Relaxed structures: Im-3m W(110) on I-42d CuAlS2(101)

9 cells of W(110) on 2 of CuAlS2(101), with [1-13] along [010]; the film is strained by +1.6% and −4.2% in the plane and +1.3% along its normal. The learned potential PET-MAD placed the film on the substrate, for up to three pairs of terminations. DFT then relaxed up to 6 Å on each side of the interface, with the rest of the substrate held and the rest of the film rigid, and the same atoms of each slab alone.

The interface (Al16Cu16S32W54), relaxed in r2SCAN+rVV10:
118
Lattice="5.2772 0 0 0 11.7037 0 0 0 44.8" pbc="T T F"
S 1.328 1.626 6.939
S 3.966 7.478 6.939
S 1.307 5.178 7.871
S 3.946 11.03 7.871
Al 2.225 3.203 8.097
Al 4.864 9.055 8.097
Al 0.011 0.973 8.577
Al 2.65 6.825 8.577
S 4.05 2.791 9.28
S 1.412 8.643 9.28
Cu 0.157 4.574 9.74
Cu 2.795 10.426 9.74
S 1.29 0.417 10.394
S 3.929 6.269 10.394
Cu 2.597 2.208 10.943
Cu 5.235 8.059 10.943
S 1.332 4.004 11.62
S 3.97 9.855 11.62
Al 2.639 5.755 12.168
Al 0 11.607 12.168
S 3.993 1.663 12.756
S 1.354 7.515 12.756
Al 0 3.424 13.345
Al 2.639 9.276 13.345
S 3.958 5.169 13.903
S 1.319 11.02 13.903
Cu 2.639 1.093 14.523
Cu 0 6.945 14.523
S 1.284 2.853 15.112
S 3.923 8.705 15.112
Cu 2.639 4.614 15.7
Cu 0 10.466 15.7
S 3.958 0.538 16.32
S 1.319 6.39 16.32
Al 0 2.283 16.878
Al 2.639 8.134 16.878
S 3.993 4.043 17.467
S 1.354 9.895 17.467
Al 0 5.803 18.055
Al 2.639 11.655 18.055
S 1.319 1.696 18.613
S 3.958 7.548 18.613
Cu 2.639 3.472 19.233
Cu 0 9.324 19.233
S 1.305 5.255 19.817
S 3.957 11.131 19.763
Cu 0.066 1.146 20.492
Cu 2.786 6.922 20.498
S 3.98 2.923 21.032
S 1.388 8.685 20.957
Al 2.594 10.525 21.455
Al 5.251 4.723 21.554
S 1.413 0.561 22.321
S 4.002 6.404 22.383
Al 0.073 8.181 22.733
Al 2.731 2.338 22.826
S 4.233 10.083 22.847
S 1.343 4.096 23.235
Cu 1.27 11.681 24.632
S 3.993 1.757 24.694
Cu 4.943 4.007 24.744
Cu 2.685 5.246 24.687
S 1.046 8.368 24.816
Cu 3.675 10.615 24.827
W 2.826 0.636 26.647
W 0.493 1.903 26.698
W 3.428 3.25 26.674
W 4.095 5.838 26.718
W 1.741 7.055 26.7
W 4.657 8.427 26.685
W 2.245 9.713 26.667
W 1.133 4.518 26.778
W 5.222 11.03 26.81
W 4.328 1.282 28.945
W 1.989 2.557 28.948
W 4.913 3.866 28.947
W 3.148 7.782 28.944
W 0.805 9.062 28.944
W 2.587 5.172 28.955
W 0.231 6.486 28.962
W 3.723 10.376 28.952
W 1.395 11.668 28.966
W 2.862 0.621 31.218
W 0.515 1.92 31.215
W 3.452 3.22 31.218
W 1.106 4.521 31.22
W 4.038 5.823 31.218
W 1.692 7.125 31.215
W 4.621 8.428 31.218
W 2.276 9.723 31.217
W 5.206 11.024 31.217
W 4.329 1.272 33.484
W 1.983 2.572 33.484
W 4.915 3.873 33.484
W 2.57 5.173 33.484
W 0.224 6.473 33.484
W 3.156 7.774 33.484
W 0.81 9.074 33.484
W 3.742 10.375 33.484
W 1.397 11.675 33.484
W 2.866 0.622 35.737
W 0.521 1.923 35.737
W 3.453 3.223 35.737
W 1.107 4.523 35.737
W 4.039 5.824 35.737
W 1.694 7.124 35.737
W 4.625 8.425 35.737
W 2.28 9.725 35.737
W 5.212 11.025 35.737
W 4.338 1.272 37.916
W 1.992 2.572 37.916
W 4.924 3.872 37.916
W 2.578 5.173 37.916
W 0.233 6.473 37.916
W 3.165 7.773 37.916
W 0.819 9.074 37.916
W 3.751 10.374 37.916
W 1.406 11.675 37.916

The strained slab of Im-3m W(110) alone (W54), relaxed in r2SCAN+rVV10:
54
Lattice="5.2772 0 0 0 11.7037 0 0 0 25.6" pbc="T T F"
W 2.885 0.641 7.184
W 0.54 1.942 7.184
W 3.472 3.242 7.184
W 1.126 4.542 7.184
W 4.058 5.843 7.184
W 1.712 7.143 7.184
W 4.644 8.443 7.184
W 2.298 9.744 7.184
W 5.231 11.044 7.184
W 4.349 1.29 9.39
W 2.004 2.591 9.39
W 4.936 3.891 9.389
W 2.59 5.191 9.389
W 0.245 6.492 9.389
W 3.177 7.792 9.39
W 0.831 9.093 9.39
W 3.763 10.393 9.39
W 1.417 11.694 9.39
W 2.883 0.64 11.664
W 0.537 1.94 11.664
W 3.469 3.241 11.664
W 1.124 4.541 11.664
W 4.055 5.841 11.664
W 1.71 7.142 11.664
W 4.642 8.442 11.664
W 2.296 9.743 11.664
W 5.228 11.043 11.664
W 4.348 1.29 13.932
W 2.003 2.591 13.932
W 4.935 3.891 13.932
W 2.589 5.191 13.932
W 0.244 6.492 13.932
W 3.175 7.792 13.932
W 0.83 9.092 13.932
W 3.762 10.393 13.932
W 1.416 11.693 13.932
W 2.886 0.64 16.184
W 0.541 1.941 16.184
W 3.472 3.241 16.184
W 1.127 4.542 16.184
W 4.059 5.842 16.184
W 1.713 7.142 16.184
W 4.645 8.443 16.184
W 2.3 9.743 16.184
W 5.231 11.043 16.184
W 4.357 1.29 18.364
W 2.012 2.59 18.364
W 4.944 3.89 18.364
W 2.598 5.191 18.364
W 0.253 6.491 18.364
W 3.184 7.792 18.364
W 0.839 9.092 18.364
W 3.771 10.393 18.364
W 1.425 11.693 18.364

The interface (Al16Cu16S32W54), relaxed in r2SCAN+rVV10:
118
Lattice="5.2772 0 0 0 11.7037 0 0 0 44.8" pbc="T T F"
S 3.625 3.98 6.997
S 0.986 9.832 6.997
Cu 5.18 2.683 7.606
Cu 2.542 8.535 7.606
Cu 4.951 5.254 8.235
Cu 2.312 11.106 8.235
S 1.429 1.525 8.535
S 4.068 7.377 8.535
Al 2.724 3.387 8.939
Al 0.085 9.239 8.939
S 1.389 5.112 9.652
S 4.028 10.964 9.652
Al 5.268 1.062 10.234
Al 2.629 6.914 10.234
S 3.947 2.801 10.791
S 1.308 8.653 10.791
Cu 5.276 4.571 11.395
Cu 2.637 10.423 11.395
S 1.284 0.474 11.99
S 3.923 6.326 11.99
Cu 2.639 2.234 12.579
Cu 0 8.086 12.579
S 1.319 4.01 13.199
S 3.958 9.862 13.199
Al 2.639 5.755 13.757
Al 0 11.607 13.757
S 3.993 1.663 14.345
S 1.354 7.515 14.345
Al 0 3.424 14.934
Al 2.639 9.276 14.934
S 3.958 5.169 15.492
S 1.319 11.02 15.492
Cu 2.639 1.093 16.112
Cu 0 6.945 16.112
S 1.284 2.853 16.701
S 3.923 8.705 16.701
Cu 2.639 4.614 17.289
Cu 0 10.466 17.289
S 3.958 0.538 17.909
S 1.319 6.39 17.909
Al 0 2.283 18.467
Al 2.639 8.134 18.467
S 3.993 4.043 19.056
S 1.354 9.895 19.056
Al 0.012 5.807 19.639
Al 2.648 11.65 19.65
S 1.312 1.672 20.216
S 3.936 7.514 20.225
Cu 2.6 3.47 20.778
Cu 5.202 9.319 20.779
S 1.349 5.285 21.373
S 3.901 11.09 21.449
Cu 0.038 1.103 22.046
Cu 2.774 7.011 22.198
S 3.991 2.89 22.495
S 1.305 8.756 22.509
Al 5.26 4.653 23.054
Al 2.49 10.544 23.134
S 1.264 0.583 23.899
S 4.278 6.468 23.909
Al 2.87 2.253 24.396
Al 0.888 7.731 24.498
S 1.605 4.237 24.561
S 3.643 9.5 24.81
W 0.682 0.493 26.522
W 1.787 5.696 26.598
W 4.663 6.876 26.618
W 2.356 8.289 26.58
W 0.013 9.561 26.632
W 1.246 3.053 26.702
W 4.146 4.334 26.717
W 2.998 10.947 26.656
W 3.658 1.766 26.768
W 2.095 1.111 28.914
W 5.062 2.407 28.934
W 2.693 3.732 28.896
W 0.341 5.03 28.873
W 3.255 6.339 28.868
W 0.912 7.62 28.875
W 3.864 8.928 28.859
W 1.526 10.23 28.86
W 4.463 11.518 28.886
W 4.74 6.979 31.139
W 2.396 8.278 31.138
W 0.054 9.575 31.149
W 2.99 10.867 31.148
W 0.642 0.463 31.162
W 3.571 1.772 31.16
W 1.223 3.078 31.166
W 4.155 4.383 31.152
W 1.809 5.677 31.151
W 2.106 1.124 33.419
W 5.037 2.424 33.419
W 2.692 3.724 33.419
W 0.347 5.025 33.419
W 3.278 6.325 33.419
W 0.933 7.626 33.419
W 3.865 8.926 33.419
W 1.519 10.226 33.419
W 4.451 11.527 33.419
W 0.643 0.474 35.671
W 3.575 1.774 35.671
W 1.23 3.075 35.671
W 4.162 4.375 35.671
W 1.816 5.675 35.671
W 4.748 6.976 35.671
W 2.402 8.276 35.671
W 0.057 9.577 35.671
W 2.989 10.877 35.671
W 2.114 1.123 37.851
W 5.046 2.424 37.851
W 2.701 3.724 37.851
W 0.355 5.024 37.851
W 3.287 6.325 37.851
W 0.942 7.625 37.851
W 3.873 8.926 37.851
W 1.528 10.226 37.851
W 4.46 11.527 37.851
